Relaxed structures from a DFT study of these cases:
- an O vacancy with added 2 H near the interface of nitrided SiO2 on the polar faces of 4H-SiC
- an O vacancy near the interface of nitrided SiO2 on the polar faces of 4H-SiC

They can include metastable forms and reference structures, such as a clean host or a free molecule. Learned potentials proposed many of the starting structures, and made any amorphous part.

A periodic cell (C83H5N13O61Si122, charge +2), relaxed in r2SCAN:
284
Lattice="11.0972 0 0 -0.4268 11.089 0 -0.4669 -0.38 26.8402" pbc="T T T"
C 7.988 0.707 0.536
C 2.029 2.061 0.706
C 6.339 6.514 0.739
C 3.283 7.282 0.668
C 0.218 7.942 0.664
C 10.132 2.942 0.786
N 5.008 1.38 0.919
C 1.218 5.056 0.856
N 8.381 8.789 0.882
N 5.409 9.572 0.86
N 2.454 10.256 0.937
N 10.546 10.974 0.892
N 7.096 3.61 0.965
N 4.194 4.284 0.968
N 9.251 5.827 1.002
Si 7.109 10.017 1.234
Si 1.579 0.333 1.343
Si 9.728 1.141 1.29
Si 6.684 1.903 1.335
Si 3.757 2.588 1.346
Si 5.032 7.865 1.264
Si 1.999 8.567 1.32
Si 10.05 9.297 1.278
Si 4.144 10.766 1.347
Si 0.766 3.33 1.411
Si 8.779 4.135 1.414
Si 5.842 4.775 1.422
Si 2.946 5.508 1.414
Si 8.054 7.081 1.39
Si -0.156 6.245 1.451
C 1.582 0.38 3.242
C 9.688 1.134 3.203
C 6.713 1.858 3.234
C 4.994 7.773 3.183
C 1.999 8.496 3.216
C 10.132 9.238 3.199
C 7.132 10.03 3.174
C 4.146 10.736 3.242
C 3.716 2.592 3.251
C 0.749 3.334 3.284
C 8.834 4.088 3.289
C 5.858 4.829 3.294
C 2.884 5.564 3.286
C -0.117 6.288 3.307
C 7.98 7.058 3.27
Si 6.702 8.303 3.848
Si 8.838 10.493 3.832
Si 6.279 0.145 3.867
Si 3.289 0.874 3.882
Si 0.301 1.609 3.873
Si 8.408 2.356 3.877
Si 5.427 3.091 3.888
Si 2.455 3.829 3.902
Si 10.548 4.561 3.909
Si 7.558 5.329 3.909
Si 4.584 6.064 3.893
Si 1.593 6.786 3.895
Si 9.692 7.54 3.893
Si 3.714 9.014 3.855
Si 0.723 9.747 3.863
C 8.84 10.478 5.743
C 6.28 0.138 5.773
C 3.294 0.873 5.781
C 0.304 1.606 5.769
C 8.416 2.349 5.774
C 5.436 3.092 5.782
C 2.452 3.833 5.789
C 10.553 4.568 5.793
C 7.561 5.323 5.793
C 4.584 6.063 5.784
C 1.592 6.791 5.789
C 9.692 7.537 5.783
C 6.697 8.283 5.76
C 3.715 9.004 5.764
C 0.732 9.735 5.764
Si 1.587 0.37 6.391
Si 9.695 1.107 6.385
Si 6.713 1.857 6.408
Si 3.734 2.598 6.404
Si 0.742 3.333 6.399
Si 8.839 4.08 6.397
Si 5.858 4.821 6.412
Si 2.882 5.56 6.406
Si -0.121 6.3 6.4
Si 7.983 7.046 6.407
Si 5 7.78 6.408
Si 2.014 8.51 6.414
Si 10.123 9.255 6.403
Si 7.134 9.996 6.397
Si 4.147 10.727 6.405
C 1.585 0.367 8.276
C 9.691 1.105 8.267
C 6.708 1.864 8.301
C 3.736 2.605 8.287
C 0.738 3.338 8.283
C 8.829 4.09 8.273
C 5.851 4.822 8.303
C 2.88 5.564 8.287
C -0.13 6.311 8.278
C 7.983 7.047 8.3
C 4.994 7.779 8.302
C 2.008 8.514 8.313
C 10.122 9.264 8.299
C 7.129 9.997 8.294
C 4.141 10.73 8.305
Si -0.114 -0.105 8.939
Si 7.991 0.628 8.936
Si 5.004 1.365 8.941
Si 2.041 2.079 8.89
Si 10.098 2.834 8.866
Si 7.136 3.59 8.935
Si 4.151 4.327 8.947
Si 1.17 5.095 8.888
Si 9.274 5.805 8.926
Si 6.278 6.544 8.94
Si 8.417 8.771 8.936
Si 5.425 9.493 8.944
Si 3.292 7.278 8.954
Si 0.297 8.021 8.95
Si 2.434 10.234 8.954
C 10.085 2.837 10.715
C 1.165 5.112 10.749
C -0.111 -0.089 10.846
C 7.989 0.637 10.835
C 4.994 1.371 10.835
C 2.049 2.071 10.753
C 7.14 3.598 10.829
C 9.275 5.807 10.821
C 6.276 6.548 10.834
C 8.416 8.784 10.827
C 5.413 9.486 10.841
C 4.149 4.334 10.854
C 3.278 7.274 10.858
C 0.278 8.023 10.856
C 2.42 10.234 10.861
Si 0.725 3.344 11.16
Si 8.864 4.076 11.441
Si 7.991 7.053 11.436
Si 1.587 0.402 11.521
Si 9.703 1.155 11.464
Si 6.699 1.879 11.463
Si 3.704 2.611 11.478
Si 5.864 4.828 11.488
Si 2.84 5.547 11.5
Si -0.125 6.285 11.497
Si 4.98 7.755 11.498
Si 1.979 8.503 11.496
Si 10.115 9.29 11.488
Si 7.116 10.004 11.46
Si 4.133 10.733 11.47
C 0.74 3.322 12.883
C 6.685 1.878 13.332
C 8.91 4.059 13.336
C 8.006 7.057 13.293
C 7.11 10.003 13.339
C 4.136 10.715 13.346
C 9.723 1.176 13.371
C 3.695 2.621 13.38
C 5.913 4.83 13.395
C 2.826 5.505 13.432
C -0.123 6.256 13.445
C 4.965 7.719 13.411
C 1.968 8.488 13.374
C 10.112 9.32 13.389
C 1.597 0.421 13.502
Si 0.357 1.843 13.925
Si 2.208 3.743 13.91
Si -0.378 4.391 13.912
Si 7.671 5.335 13.93
Si 3.681 8.99 13.94
Si 6.257 0.154 13.958
Si 3.34 0.897 14.029
Si 8.399 2.376 13.978
Si 5.43 3.129 14.016
Si 9.676 7.595 13.972
Si 6.696 8.251 13.957
Si 8.792 10.561 13.971
Si 4.552 5.958 14.07
Si 1.566 6.742 14.104
Si 0.715 9.749 14.091
C 0.728 3.31 15.209
H 6.706 8.218 15.433
H 8.397 2.411 15.456
O 7.966 5.452 15.54
O 3.659 1 15.64
O 3.486 8.95 15.559
O 8.542 10.72 15.588
N 6.259 0.312 15.689
O 4.555 5.65 15.698
N 9.499 7.789 15.677
N 5.436 3.087 15.767
N 0.737 9.437 15.829
N 1.639 6.807 15.872
Si 5.098 1.448 16.32
H 0.714 3.289 16.298
Si 2.138 8.45 16.321
Si 8.988 6.33 16.448
Si 7.201 10.802 16.555
O 10.364 5.457 16.697
Si -0.626 8.791 16.716
Si 5.039 4.483 16.753
H 6.986 9.461 17.089
Si 0.615 6.265 17.194
O 6.136 5.189 17.719
O 0.033 7.697 17.728
O 7.805 0.772 17.766
O 3.938 3.909 17.829
O 8.222 6.788 17.76
O 2.603 8.437 17.841
O 9.743 9.704 17.837
O 4.926 1.497 17.928
O 1.167 5.661 18.609
Si 6.884 6.357 18.553
O 5.972 7.683 18.741
O 0.315 0.642 18.815
Si 4.018 2.578 18.771
O 2.536 1.987 18.986
Si 10.02 10.49 19.23
Si 7.613 0.401 19.335
Si 2.481 8.854 19.39
O 2.104 10.423 19.406
O 6.03 10.343 19.47
Si 1.741 0.738 19.587
O 9.028 -0.185 19.812
Si 5.542 8.82 19.82
O 7.456 5.795 19.944
Si 0.694 6.373 20.035
O 3.949 8.748 20.038
O 7.431 1.786 20.135
O 10.155 6.222 20.122
O 1.432 7.835 20.102
O 4.656 2.818 20.224
O -0.373 9.805 20.557
Si 8.822 5.537 20.775
O 8.954 3.915 20.925
O 1.41 0.864 21.183
O 6.218 8.391 21.217
Si 7.935 2.729 21.367
O 1.212 5.636 21.387
Si 5.144 2.624 21.75
Si 0.209 10.664 21.831
O 6.56 3.394 21.936
O 5.446 1.077 22.156
O 8.583 6.199 22.223
O 7.59 10.413 22.16
O 8.658 1.827 22.506
Si 6.604 9.2 22.546
O 10.525 0.02 22.785
O 3.991 3.124 22.753
O 1.266 9.895 22.794
Si 8.971 0.315 22.996
Si 1.311 5.776 22.987
O 5.307 9.816 23.28
O 2.368 6.917 23.433
Si 5.275 0.248 23.534
Si 7.738 6.636 23.505
O 7.342 8.188 23.526
O 1.838 4.374 23.565
O 6.409 5.719 23.663
O -0.08 6.136 23.723
O 3.713 0.233 23.868
Si 3.195 3.661 24.037
Si 2.036 10.356 24.148
O 8.615 0.01 24.568
O 4.596 7.318 24.726
O 6.127 0.888 24.783
O 4.209 4.68 24.788
Si 5.306 5.86 24.82
O 8.648 6.527 24.823
Si 3 7.531 24.773
O 2.572 9.058 24.936
O 1.507 0.123 25.128
O 2.66 2.534 25.074
Si 10.141 6.047 25.073
O -0.05 2.155 25.198
O 8.269 2.378 25.343
Si 7.596 0.876 25.491
O 10.005 4.471 25.462
Si 1.429 1.65 25.661
Si 9.74 2.911 25.8
O 2.522 6.7 26.114
O -0.269 7.154 26.109
O 6.145 5.86 26.205
H 0.797 4.678 26.606

A periodic cell (C83H5N13O61Si122, charge +2), relaxed in r2SCAN:
284
Lattice="11.0972 0 0 -0.4268 11.089 0 -0.4669 -0.38 26.8402" pbc="T T T"
C 7.994 0.701 0.527
C 2.036 2.051 0.711
C 6.348 6.511 0.745
C 3.295 7.281 0.679
C 0.215 7.94 0.665
C 10.139 2.928 0.787
N 5.012 1.378 0.917
C 1.229 5.053 0.867
N 8.382 8.784 0.875
N 5.411 9.567 0.856
N 2.456 10.248 0.936
N 10.551 10.967 0.892
N 7.104 3.608 0.961
N 4.201 4.282 0.972
N 9.262 5.819 0.994
Si 7.111 10.009 1.23
Si 9.735 1.131 1.293
Si 6.689 1.902 1.329
Si 3.764 2.587 1.348
Si 5.034 7.852 1.258
Si 2 8.548 1.307
Si 10.053 9.285 1.274
Si 4.145 10.759 1.343
Si 1.583 0.321 1.35
Si 0.773 3.326 1.413
Si 8.788 4.132 1.408
Si 5.85 4.776 1.424
Si 2.954 5.513 1.418
Si -0.148 6.245 1.45
Si 8.059 7.073 1.381
C 1.581 0.382 3.246
C 9.689 1.137 3.206
C 6.714 1.862 3.232
C 4.997 7.777 3.184
C 1.995 8.501 3.216
C 10.131 9.242 3.201
C 7.135 10.034 3.171
C 4.145 10.739 3.238
C 3.716 2.596 3.253
C 0.75 3.336 3.289
C 8.839 4.091 3.287
C 5.861 4.832 3.297
C 2.888 5.568 3.291
C -0.114 6.291 3.309
C 7.987 7.06 3.265
Si 6.704 8.303 3.832
Si 3.713 9.011 3.838
Si 8.842 10.493 3.826
Si 6.281 0.145 3.853
Si 3.29 0.875 3.874
Si 0.303 1.61 3.871
Si 8.412 2.358 3.869
Si 5.428 3.094 3.88
Si 2.457 3.834 3.899
Si 10.552 4.566 3.905
Si 7.565 5.332 3.9
Si 4.587 6.07 3.886
Si 1.596 6.793 3.889
Si 9.696 7.543 3.886
Si 0.726 9.745 3.856
C 8.839 10.496 5.747
C 6.276 0.149 5.764
C 3.29 0.886 5.781
C 0.302 1.622 5.777
C 8.414 2.364 5.774
C 5.427 3.105 5.781
C 2.446 3.848 5.796
C 10.553 4.582 5.798
C 7.563 5.335 5.793
C 4.577 6.077 5.785
C 1.589 6.806 5.791
C 9.694 7.548 5.785
C 6.697 8.295 5.75
C 3.711 9.017 5.757
C 0.729 9.754 5.768
Si 1.584 0.39 6.385
Si 9.691 1.128 6.377
Si 6.705 1.872 6.381
Si 3.722 2.612 6.394
Si 0.736 3.35 6.393
Si 8.839 4.095 6.388
Si 5.852 4.839 6.387
Si 2.871 5.579 6.397
Si -0.121 6.317 6.393
Si 7.98 7.066 6.386
Si 4.996 7.8 6.385
Si 2.009 8.531 6.395
Si 10.119 9.273 6.386
Si 7.129 10.011 6.374
Si 4.142 10.741 6.381
C 1.585 0.399 8.292
C 9.692 1.135 8.28
C 6.701 1.883 8.279
C 3.718 2.622 8.299
C 0.734 3.36 8.297
C 8.835 4.106 8.282
C 5.845 4.848 8.285
C 2.864 5.585 8.303
C -0.124 6.326 8.292
C 7.978 7.072 8.29
C 4.991 7.802 8.29
C 2.003 8.54 8.309
C 10.12 9.282 8.293
C 7.125 10.015 8.28
C 4.137 10.745 8.293
Si -0.118 -0.086 8.913
Si 7.978 0.65 8.894
Si 4.997 1.382 8.896
Si 2.012 2.117 8.901
Si 10.11 2.866 8.873
Si 7.122 3.615 8.888
Si 4.147 4.354 8.908
Si 1.152 5.098 8.901
Si 9.264 5.841 8.896
Si 6.271 6.575 8.909
Si 3.288 7.314 8.919
Si 0.292 8.049 8.928
Si 8.41 8.799 8.91
Si 5.42 9.519 8.917
Si 2.43 10.261 8.932
C -0.113 -0.07 10.832
C 7.972 0.662 10.795
C 4.996 1.38 10.803
C 2.011 2.124 10.827
C 10.102 2.873 10.772
C 7.119 3.628 10.782
C 4.147 4.363 10.83
C 1.148 5.103 10.825
C 9.265 5.853 10.799
C 6.27 6.583 10.818
C 3.28 7.324 10.84
C 8.411 8.819 10.816
C 5.41 9.517 10.832
C 0.28 8.054 10.854
C 2.423 10.262 10.864
Si 0.702 3.36 11.315
Si 9.678 1.149 11.386
Si 6.699 1.907 11.396
Si 3.74 2.618 11.38
Si 8.828 4.125 11.352
Si 5.869 4.864 11.44
Si 2.863 5.609 11.407
Si 7.982 7.095 11.41
Si 7.113 10.032 11.43
Si 1.583 0.404 11.487
Si -0.142 6.331 11.464
Si 4.992 7.793 11.475
Si 1.979 8.532 11.48
Si 10.109 9.311 11.466
Si 4.142 10.75 11.453
C 0.824 3.385 13.23
C 8.842 4.125 13.222
C 9.672 1.178 13.275
C 6.693 1.924 13.264
C 3.785 2.622 13.325
C 7.987 7.116 13.283
C 7.1 10.052 13.324
C 5.907 4.882 13.363
C 2.88 5.614 13.386
C -0.148 6.322 13.441
C 4.974 7.779 13.409
C 1.967 8.511 13.372
C 10.102 9.36 13.389
C 4.141 10.753 13.354
C 1.594 0.422 13.518
Si 2.537 3.872 13.538
Si 8.393 2.43 13.849
Si 10.504 4.564 13.845
Si 6.279 0.217 13.939
Si 0.245 1.655 13.86
Si 7.64 5.399 13.885
Si 3.682 9.023 13.946
Si 8.767 10.577 13.95
Si 3.348 0.912 14.01
Si 5.499 3.177 13.98
Si 9.641 7.653 13.971
Si 6.694 8.32 13.965
Si 4.605 6.038 14.055
Si 1.557 6.781 14.094
Si 0.711 9.736 14.099
C 0.234 3.231 14.846
H 8.426 2.536 15.308
H 6.71 8.313 15.447
O 7.974 5.458 15.494
O 3.653 1.061 15.616
H 0.996 3.448 15.602
O 3.473 8.97 15.568
O 8.558 10.796 15.574
N 6.334 0.495 15.657
N 5.419 3.154 15.725
O 4.536 5.703 15.675
N 9.471 7.813 15.677
N 0.731 9.425 15.837
N 1.633 6.795 15.856
Si 5.093 1.522 16.284
Si 2.137 8.441 16.332
Si 8.966 6.343 16.434
Si 7.844 0.449 16.518
O 10.354 5.456 16.631
Si 5.001 4.522 16.733
Si 10.455 8.792 16.727
H 8.376 1.744 16.959
Si 0.597 6.254 17.182
O 6.1 5.202 17.699
O 0.005 7.672 17.713
O 3.895 3.904 17.787
O 8.193 6.766 17.752
O 4.959 1.542 17.89
O 2.586 8.374 17.854
O 9.742 9.692 17.854
O 7.031 10.802 17.873
O 1.132 5.611 18.58
Si 6.872 6.324 18.578
Si 3.988 2.565 18.741
O 0.3 0.601 18.836
O 2.529 1.901 18.896
O 5.964 7.634 18.855
Si 10.008 10.451 19.267
Si 7.494 0.074 19.45
Si 2.416 8.763 19.415
O 2.102 10.35 19.406
Si 1.745 0.678 19.579
O 9.017 -0.24 19.86
O 7.355 1.621 19.946
O 7.447 5.681 19.921
Si 0.646 6.282 20.036
Si 5.435 8.618 20.039
O 5.892 10.176 19.954
O 10.118 6.08 20.112
O 1.314 7.772 20.073
O 3.834 8.531 20.129
O 4.564 2.777 20.214
O -0.361 9.779 20.579
O 8.922 3.74 20.804
Si 8.793 5.372 20.767
O 1.442 0.829 21.174
Si 7.876 2.555 21.208
O 1.204 5.572 21.378
O 6.071 8.103 21.424
Si 5.109 2.565 21.726
O 6.55 3.3 21.784
Si 0.224 10.646 21.851
O 5.431 1.025 22.143
O 8.548 6 22.226
O 7.688 10.118 22.161
O 8.531 1.618 22.354
Si 6.602 9.022 22.644
O 10.529 0.014 22.782
O 4.005 3.098 22.756
O 1.276 9.869 22.803
Si 8.944 0.169 22.95
Si 1.303 5.726 22.986
O 5.381 9.798 23.349
O 2.357 6.869 23.42
Si 5.295 0.221 23.546
O 1.828 4.318 23.549
Si 7.725 6.453 23.529
O 7.336 8.01 23.622
O 6.386 5.553 23.674
O -0.09 6.098 23.708
O 3.731 0.183 23.861
Si 3.185 3.613 24.041
Si 2.058 10.309 24.162
O 8.559 -0.054 24.524
O 4.603 7.251 24.656
O 6.124 0.913 24.778
O 4.175 4.626 24.816
Si 5.29 5.789 24.826
O 8.64 6.339 24.833
Si 3.008 7.471 24.764
O 2.603 9.007 24.92
O 1.534 0.066 25.149
O 2.659 2.471 25.057
Si 10.165 5.988 25.087
O -0.046 2.066 25.198
O 8.312 2.336 25.305
Si 7.601 0.856 25.476
O 10.102 4.406 25.467
Si 1.437 1.597 25.673
Si 9.771 2.863 25.802
O 2.539 6.667 26.107
O -0.288 7.125 26.098
O 6.13 5.831 26.203
H 0.815 4.674 26.618

A periodic cell (C83H5N13O61Si122, charge +2), relaxed in r2SCAN:
284
Lattice="11.0972 0 0 -0.4268 11.089 0 -0.4669 -0.38 26.8402" pbc="T T T"
C 7.994 0.701 0.529
C 2.035 2.051 0.71
C 6.347 6.512 0.745
C 3.295 7.282 0.676
C 0.216 7.94 0.662
C 10.139 2.929 0.787
N 5.012 1.38 0.916
C 1.229 5.054 0.866
N 8.382 8.786 0.874
N 5.411 9.568 0.855
N 2.457 10.249 0.935
N 10.551 10.969 0.891
N 7.104 3.609 0.961
N 4.201 4.284 0.971
N 9.261 5.82 0.993
Si 7.111 10.01 1.231
Si 9.735 1.132 1.293
Si 6.689 1.904 1.33
Si 3.764 2.588 1.347
Si 5.034 7.853 1.257
Si 2.001 8.549 1.304
Si 10.054 9.286 1.272
Si 4.145 10.76 1.343
Si 1.583 0.322 1.351
Si 0.773 3.327 1.413
Si 8.788 4.133 1.408
Si 5.85 4.777 1.424
Si 2.954 5.514 1.417
Si -0.148 6.247 1.448
Si 8.058 7.074 1.381
C 1.582 0.384 3.246
C 9.689 1.139 3.207
C 6.715 1.865 3.232
C 4.998 7.779 3.183
C 1.996 8.502 3.214
C 10.131 9.244 3.2
C 7.135 10.036 3.171
C 4.146 10.741 3.238
C 3.716 2.598 3.253
C 0.751 3.338 3.288
C 8.839 4.093 3.287
C 5.861 4.833 3.298
C 2.888 5.569 3.29
C -0.114 6.293 3.307
C 7.987 7.062 3.266
Si 6.704 8.306 3.832
Si 3.714 9.014 3.837
Si 8.842 10.495 3.825
Si 6.281 0.148 3.853
Si 3.291 0.878 3.874
Si 0.304 1.612 3.871
Si 8.412 2.361 3.869
Si 5.428 3.096 3.882
Si 2.457 3.836 3.899
Si 10.553 4.568 3.905
Si 7.564 5.334 3.901
Si 4.587 6.072 3.886
Si 1.596 6.794 3.887
Si 9.696 7.545 3.884
Si 0.727 9.746 3.854
C 8.839 10.501 5.747
C 6.278 0.153 5.764
C 3.291 0.89 5.781
C 0.302 1.625 5.777
C 8.414 2.368 5.775
C 5.428 3.107 5.783
C 2.447 3.85 5.796
C 10.553 4.585 5.798
C 7.563 5.338 5.794
C 4.578 6.08 5.785
C 1.59 6.808 5.788
C 9.694 7.552 5.784
C 6.696 8.3 5.752
C 3.713 9.02 5.754
C 0.73 9.757 5.766
Si 1.585 0.393 6.385
Si 9.692 1.133 6.378
Si 6.707 1.874 6.385
Si 3.723 2.615 6.397
Si 0.738 3.353 6.393
Si 8.839 4.097 6.388
Si 5.851 4.842 6.389
Si 2.872 5.581 6.397
Si -0.12 6.32 6.39
Si 7.978 7.07 6.383
Si 4.995 7.804 6.386
Si 2.012 8.533 6.391
Si 10.119 9.279 6.382
Si 7.129 10.017 6.376
Si 4.144 10.745 6.38
C 1.586 0.402 8.292
C 9.693 1.143 8.282
C 6.704 1.886 8.286
C 3.72 2.626 8.3
C 0.736 3.363 8.299
C 8.835 4.11 8.286
C 5.843 4.851 8.287
C 2.865 5.586 8.301
C -0.123 6.332 8.291
C 7.975 7.079 8.287
C 4.989 7.805 8.291
C 2.009 8.541 8.302
C 10.118 9.292 8.289
C 7.126 10.025 8.285
C 4.142 10.75 8.289
Si -0.119 -0.077 8.914
Si 7.985 0.659 8.906
Si 4.997 1.386 8.904
Si 2.017 2.121 8.904
Si 10.114 2.87 8.878
Si 7.118 3.619 8.887
Si 4.143 4.356 8.918
Si 1.157 5.102 8.899
Si 9.26 5.848 8.884
Si 6.267 6.578 8.909
Si 3.287 7.31 8.928
Si 0.295 8.063 8.909
Si 8.409 8.806 8.907
Si 5.42 9.523 8.918
Si 2.437 10.262 8.923
C -0.115 -0.057 10.834
C 7.987 0.675 10.82
C 4.995 1.39 10.805
C 2.019 2.121 10.827
C 10.114 2.886 10.784
C 7.111 3.634 10.786
C 4.139 4.364 10.836
C 1.148 5.109 10.823
C 9.258 5.865 10.789
C 6.264 6.585 10.816
C 3.274 7.307 10.85
C 0.282 8.083 10.831
C 8.409 8.826 10.813
C 5.414 9.519 10.831
C 2.435 10.258 10.842
Si 0.736 3.36 11.318
Si 8.818 4.131 11.322
Si 9.696 1.17 11.423
Si 6.694 1.911 11.405
Si 3.735 2.628 11.418
Si 5.85 4.87 11.444
Si -0.137 6.367 11.394
Si 7.968 7.106 11.403
Si 7.114 10.039 11.435
Si 4.147 10.757 11.445
Si 1.597 0.392 11.468
Si 2.856 5.586 11.465
Si 4.981 7.793 11.476
Si 1.989 8.536 11.467
Si 10.102 9.328 11.459
C 0.649 3.454 13.242
C 8.794 4.16 13.229
C 6.686 1.94 13.275
C 3.735 2.625 13.31
C 7.962 7.131 13.276
C 7.099 10.063 13.329
C 4.149 10.754 13.344
C 1.618 0.396 13.438
C 9.702 1.212 13.36
C 5.87 4.887 13.367
C 2.831 5.561 13.419
C -0.163 6.412 13.387
C 4.954 7.774 13.41
C 1.965 8.516 13.358
C 10.087 9.383 13.381
Si 10.461 4.701 13.542
Si 6.275 0.224 13.94
Si 0.342 1.649 13.875
Si 8.383 2.454 13.875
Si 2.438 3.802 13.855
Si 7.584 5.427 13.888
Si 3.677 9.032 13.937
Si 3.353 0.912 13.991
Si 5.449 3.177 13.976
Si 9.608 7.689 13.951
Si 6.67 8.33 13.965
Si 8.762 10.592 13.97
Si 4.555 6.029 14.066
Si 1.566 6.788 14.077
Si 0.706 9.738 14.073
C 1.053 3.052 14.875
H 8.402 2.612 15.331
H 6.695 8.317 15.446
O 7.936 5.466 15.489
O 3.646 1.025 15.605
H 0.457 3.612 15.601
O 3.461 8.982 15.558
O 8.542 10.771 15.595
N 6.327 0.496 15.658
N 5.381 3.15 15.725
O 4.519 5.702 15.691
N 9.459 7.804 15.659
N 1.622 6.809 15.836
N 0.711 9.43 15.817
Si 5.069 1.512 16.28
Si 2.121 8.454 16.313
Si 8.972 6.322 16.406
Si 7.828 0.437 16.527
O 10.374 5.421 16.541
Si 4.988 4.517 16.742
Si 10.442 8.784 16.712
H 8.373 1.732 16.954
Si 0.597 6.24 17.149
O 6.105 5.194 17.693
O -0.029 7.639 17.686
O 3.896 3.906 17.813
O 8.234 6.713 17.754
O 2.553 8.389 17.837
O 4.94 1.531 17.887
O 9.741 9.674 17.854
O 7.016 10.798 17.884
O 1.114 5.596 18.554
Si 6.892 6.305 18.57
Si 3.983 2.558 18.749
O 0.306 0.578 18.835
O 6.007 7.631 18.844
O 2.523 1.897 18.916
Si 10.008 10.431 19.268
Si 2.416 8.754 19.405
O 2.114 10.344 19.432
Si 7.492 0.061 19.461
Si 1.744 0.667 19.59
O 9.017 -0.259 19.86
O 7.448 5.661 19.922
O 7.359 1.607 19.958
Si 0.642 6.268 20.019
Si 5.444 8.6 20.028
O 5.889 10.162 19.962
O 10.116 6.064 20.107
O 1.311 7.759 20.051
O 3.842 8.494 20.09
O 4.574 2.76 20.218
O -0.362 9.759 20.581
O 8.928 3.726 20.812
Si 8.795 5.358 20.768
O 1.425 0.819 21.182
Si 7.881 2.542 21.218
O 1.206 5.568 21.365
O 6.062 8.087 21.423
Si 5.115 2.552 21.731
O 6.556 3.288 21.794
Si 0.218 10.627 21.855
O 5.435 1.012 22.147
O 8.549 5.993 22.224
O 7.672 10.112 22.162
O 8.54 1.606 22.361
Si 6.59 9.011 22.642
O 10.522 -0.018 22.789
O 4.009 3.085 22.759
O 1.276 9.856 22.806
Si 8.939 0.152 22.956
Si 1.305 5.721 22.976
O 2.355 6.867 23.415
O 5.369 9.783 23.351
Si 5.293 0.209 23.55
O 1.834 4.314 23.536
Si 7.726 6.446 23.528
O 7.331 8.001 23.618
O 6.39 5.543 23.676
O -0.088 6.089 23.702
O 3.728 0.178 23.862
Si 3.185 3.607 24.038
Si 2.056 10.303 24.164
O 8.554 -0.067 24.53
O 4.602 7.244 24.648
O 6.122 0.9 24.781
O 4.175 4.62 24.814
Si 5.29 5.783 24.825
O 8.644 6.339 24.83
Si 3.008 7.465 24.76
O 2.604 9.001 24.922
O 1.532 0.062 25.15
O 2.654 2.469 25.055
Si 10.169 5.984 25.083
O -0.048 2.061 25.197
O 8.311 2.328 25.303
Si 7.599 0.849 25.479
O 10.1 4.402 25.465
Si 1.435 1.593 25.672
Si 9.769 2.859 25.801
O 2.543 6.662 26.105
O -0.285 7.122 26.094
O 6.128 5.831 26.203
H 0.815 4.674 26.617
